Relaxed structures from a DFT study of atomic Br adsorbed on Ru(0001), with a full layer of H in fcc hollows

They can include metastable forms and reference structures, such as a clean host or a free molecule. Learned potentials proposed many of the starting structures, and made any amorphous part.

A slab (H16Ru64), relaxed in r2SCAN+rVV10 with the first 32 atoms held:
80
Lattice="10.788 0 0 -5.394 9.3427 0 0 0 24" pbc="T T F"
Ru 0 1.557 5
Ru 2.697 1.557 5
Ru 5.394 1.557 5
Ru 8.091 1.557 5
Ru -1.349 3.893 5
Ru 1.349 3.893 5
Ru 4.045 3.893 5
Ru 6.743 3.893 5
Ru -2.697 6.229 5
Ru 0 6.229 5
Ru 2.697 6.229 5
Ru 5.394 6.229 5
Ru -4.045 8.564 5
Ru -1.349 8.564 5
Ru 1.349 8.564 5
Ru 4.045 8.564 5
Ru 1.349 0.779 7.126
Ru 4.045 0.779 7.126
Ru 6.743 0.779 7.126
Ru 9.44 0.779 7.126
Ru 0 3.114 7.126
Ru 2.697 3.114 7.126
Ru 5.394 3.114 7.126
Ru 8.091 3.114 7.126
Ru -1.349 5.45 7.126
Ru 1.349 5.45 7.126
Ru 4.045 5.45 7.126
Ru 6.743 5.45 7.126
Ru -2.697 7.786 7.126
Ru 0 7.786 7.126
Ru 2.697 7.786 7.126
Ru 5.394 7.786 7.126
Ru 0.004 1.55 9.229
Ru 2.707 1.553 9.233
Ru 5.396 1.554 9.228
Ru 8.098 1.554 9.223
Ru -1.347 3.893 9.231
Ru 1.35 3.888 9.235
Ru 4.052 3.886 9.236
Ru 6.748 3.882 9.242
Ru -2.696 6.228 9.233
Ru 0.004 6.229 9.235
Ru 2.699 6.231 9.236
Ru 5.4 6.228 9.234
Ru -4.042 8.558 9.229
Ru -1.339 8.566 9.232
Ru 1.354 8.56 9.228
Ru 4.049 8.568 9.24
Ru 1.338 0.784 11.334
Ru 4.025 0.774 11.335
Ru 9.469 0.8 11.306
Ru -0.02 3.098 11.307
Ru 2.703 3.112 11.336
Ru 5.384 3.135 11.334
Ru 8.132 3.121 11.308
Ru -1.343 5.428 11.339
Ru 1.352 5.446 11.336
Ru 4.049 5.446 11.331
Ru 6.743 5.443 11.338
Ru -2.691 7.782 11.335
Ru -0.004 7.757 11.336
Ru 2.711 7.758 11.331
Ru 5.399 7.777 11.341
Ru 6.762 0.783 11.482
H 6.747 2.345 12.344
H -0.004 9.337 12.348
H 2.712 9.34 12.348
H 0.009 0.013 12.373
H 2.697 0.003 12.37
H 1.341 2.327 12.362
H 4.046 2.324 12.379
H -2.671 4.655 12.375
H -0.007 4.653 12.368
H 2.692 4.656 12.372
H 5.396 4.662 12.382
H -4.034 7.006 12.377
H -1.34 7.002 12.371
H 1.347 7.007 12.382
H 4.054 7.008 12.379
H 6.765 0.786 13.075

A slab (BrH16Ru64), relaxed in rev-vdW-DF2 with the first 32 atoms held:
81
Lattice="10.8452 0 0 -5.4226 9.3922 0 0 0 24.1272" pbc="T T F"
Ru 0 1.565 5.027
Ru 2.711 1.565 5.027
Ru 5.423 1.565 5.027
Ru 8.134 1.565 5.027
Ru -1.356 3.914 5.027
Ru 1.356 3.914 5.027
Ru 4.066 3.914 5.027
Ru 6.779 3.914 5.027
Ru -2.711 6.262 5.027
Ru 0 6.262 5.027
Ru 2.711 6.262 5.027
Ru 5.423 6.262 5.027
Ru -4.066 8.609 5.027
Ru -1.356 8.609 5.027
Ru 1.356 8.609 5.027
Ru 4.066 8.609 5.027
Ru 1.356 0.783 7.164
Ru 4.066 0.783 7.164
Ru 6.779 0.783 7.164
Ru 9.49 0.783 7.164
Ru 0 3.131 7.164
Ru 2.711 3.131 7.164
Ru 5.423 3.131 7.164
Ru 8.134 3.131 7.164
Ru -1.356 5.479 7.164
Ru 1.356 5.479 7.164
Ru 4.066 5.479 7.164
Ru 6.779 5.479 7.164
Ru -2.711 7.827 7.164
Ru 0 7.827 7.164
Ru 2.711 7.827 7.164
Ru 5.423 7.827 7.164
Ru 0.004 1.562 9.284
Ru 2.717 1.563 9.277
Ru 5.425 1.567 9.273
Ru 8.14 1.561 9.282
Ru -1.352 3.914 9.284
Ru 1.354 3.91 9.3
Ru 4.075 3.908 9.273
Ru 6.785 3.905 9.302
Ru -2.709 6.257 9.278
Ru 0.004 6.26 9.278
Ru 2.715 6.266 9.275
Ru 5.428 6.26 9.268
Ru -4.065 8.606 9.275
Ru -1.347 8.611 9.277
Ru 1.363 8.603 9.273
Ru 4.066 8.615 9.302
Ru 1.381 0.771 11.38
Ru 4.048 0.783 11.386
Ru 9.51 0.793 11.402
Ru -0.007 3.126 11.402
Ru 2.731 3.125 11.394
Ru 5.399 3.148 11.392
Ru 8.167 3.136 11.404
Ru -1.35 5.504 11.387
Ru 1.361 5.49 11.394
Ru 4.072 5.476 11.379
Ru 6.78 5.488 11.396
Ru -2.711 7.824 11.39
Ru 0 7.802 11.387
Ru 2.715 7.791 11.391
Ru 5.44 7.815 11.395
Ru 6.769 0.771 11.5
H 1.419 2.338 12.411
H 6.731 2.359 12.384
H 2.702 4.682 12.431
H 5.433 4.691 12.443
H -2.724 4.753 12.415
H 0.024 4.751 12.415
H -1.349 7.049 12.444
H 4.078 7.053 12.438
H -5.375 9.344 12.413
H 2.693 9.343 12.392
H -2.704 9.39 12.443
H -0.018 9.382 12.412
H 4.074 2.342 12.458
H -4.062 7.042 12.452
H 1.362 7.046 12.46
H 6.798 0.791 13.11
Br -1.35 2.344 13.529

A slab (BrH16Ru64), relaxed in vdW-DF2 with the first 32 atoms held:
81
Lattice="11.1785 0 0 -5.5893 9.6809 0 0 0 24.8688" pbc="T T F"
Ru 0 1.613 5.181
Ru 2.795 1.613 5.181
Ru 5.589 1.613 5.181
Ru 8.384 1.613 5.181
Ru -1.398 4.034 5.181
Ru 1.398 4.034 5.181
Ru 4.191 4.034 5.181
Ru 6.987 4.034 5.181
Ru -2.795 6.455 5.181
Ru 0 6.455 5.181
Ru 2.795 6.455 5.181
Ru 5.589 6.455 5.181
Ru -4.191 8.874 5.181
Ru -1.398 8.874 5.181
Ru 1.398 8.874 5.181
Ru 4.191 8.874 5.181
Ru 1.398 0.807 7.384
Ru 4.191 0.807 7.384
Ru 6.987 0.807 7.384
Ru 9.782 0.807 7.384
Ru 0 3.227 7.384
Ru 2.795 3.227 7.384
Ru 5.589 3.227 7.384
Ru 8.384 3.227 7.384
Ru -1.398 5.647 7.384
Ru 1.398 5.647 7.384
Ru 4.191 5.647 7.384
Ru 6.987 5.647 7.384
Ru -2.795 8.068 7.384
Ru 0 8.068 7.384
Ru 2.795 8.068 7.384
Ru 5.589 8.068 7.384
Ru 5.597 6.452 9.549
Ru 0.006 1.608 9.568
Ru 2.803 1.609 9.562
Ru 5.596 1.611 9.557
Ru 8.389 1.606 9.566
Ru -1.391 4.033 9.567
Ru 1.395 4.028 9.588
Ru 4.202 4.027 9.556
Ru 6.999 4.022 9.595
Ru -2.792 6.449 9.561
Ru 0.005 6.452 9.563
Ru 2.8 6.457 9.558
Ru -4.188 8.869 9.559
Ru -1.387 8.876 9.564
Ru 1.406 8.868 9.556
Ru 4.192 8.883 9.594
Ru 1.426 0.793 11.725
Ru 4.168 0.812 11.734
Ru 9.806 0.827 11.749
Ru -0.011 3.219 11.748
Ru 2.821 3.219 11.744
Ru 5.553 3.247 11.738
Ru 4.197 5.644 11.726
Ru -1.391 5.674 11.732
Ru 1.405 5.663 11.743
Ru 6.987 5.661 11.747
Ru 0.005 8.034 11.734
Ru 2.795 8.021 11.737
Ru 5.613 8.05 11.745
Ru -2.795 8.063 11.742
Ru 8.43 3.229 11.75
Ru 6.977 0.793 11.897
H 1.457 2.422 12.723
H 6.944 2.452 12.684
H -2.815 4.89 12.731
H 0.028 4.892 12.731
H -5.553 9.631 12.729
H 2.792 9.626 12.698
H -0.029 9.665 12.728
H 4.192 2.414 12.796
H 2.783 4.826 12.755
H 5.6 4.839 12.77
H -4.183 7.26 12.79
H -1.394 7.266 12.771
H 1.402 7.257 12.797
H 4.204 7.269 12.763
H -2.788 9.674 12.773
H 7.002 0.82 13.514
Br -1.38 2.425 14.013

A slab (BrH16Ru64), relaxed in RPBE with the first 32 atoms held:
81
Lattice="10.939 0 0 -5.4695 9.4735 0 0 0 24.336" pbc="T T F"
Ru 0 1.579 5.07
Ru 2.735 1.579 5.07
Ru 5.47 1.579 5.07
Ru 8.204 1.579 5.07
Ru -1.368 3.947 5.07
Ru 1.368 3.947 5.07
Ru 4.102 3.947 5.07
Ru 6.837 3.947 5.07
Ru -2.735 6.316 5.07
Ru 0 6.316 5.07
Ru 2.735 6.316 5.07
Ru 5.469 6.316 5.07
Ru -4.102 8.684 5.07
Ru -1.368 8.684 5.07
Ru 1.368 8.684 5.07
Ru 4.102 8.684 5.07
Ru 1.368 0.79 7.226
Ru 4.102 0.79 7.226
Ru 6.837 0.79 7.226
Ru 9.572 0.79 7.226
Ru 0 3.158 7.226
Ru 2.735 3.158 7.226
Ru 5.469 3.158 7.226
Ru 8.204 3.158 7.226
Ru -1.368 5.526 7.226
Ru 1.368 5.526 7.226
Ru 4.102 5.526 7.226
Ru 6.837 5.526 7.226
Ru -2.735 7.895 7.226
Ru 0 7.895 7.226
Ru 2.735 7.895 7.226
Ru 5.47 7.895 7.226
Ru 5.471 1.58 9.349
Ru 5.476 6.314 9.345
Ru 1.374 8.677 9.349
Ru 0.003 1.575 9.363
Ru 2.741 1.576 9.356
Ru 8.212 1.576 9.358
Ru -1.364 3.947 9.363
Ru 1.365 3.944 9.378
Ru 4.11 3.941 9.351
Ru 6.845 3.938 9.382
Ru -2.733 6.312 9.355
Ru 0.003 6.315 9.356
Ru 2.738 6.32 9.353
Ru -4.1 8.681 9.352
Ru -1.359 8.686 9.355
Ru 4.101 8.691 9.382
Ru 1.393 0.777 11.475
Ru 4.081 0.79 11.482
Ru 9.592 0.802 11.501
Ru -0.009 3.153 11.502
Ru 2.754 3.151 11.491
Ru 5.444 3.176 11.489
Ru 8.24 3.163 11.503
Ru 1.372 5.539 11.491
Ru 4.107 5.524 11.476
Ru 6.839 5.536 11.494
Ru -1.363 5.553 11.482
Ru -2.735 7.892 11.488
Ru 0 7.868 11.483
Ru 2.737 7.858 11.487
Ru 5.487 7.883 11.492
Ru 6.827 0.777 11.607
H 1.428 2.36 12.486
H 4.104 2.366 12.534
H 6.791 2.367 12.467
H 2.725 4.724 12.507
H 5.48 4.733 12.52
H -2.749 4.79 12.492
H 0.022 4.79 12.491
H -4.098 7.103 12.53
H -1.362 7.111 12.523
H 1.374 7.102 12.537
H 4.114 7.114 12.515
H -5.426 9.427 12.49
H 2.705 9.433 12.478
H -2.727 9.469 12.522
H -0.007 9.469 12.494
H 6.843 0.796 13.211
Br -1.356 2.367 13.664
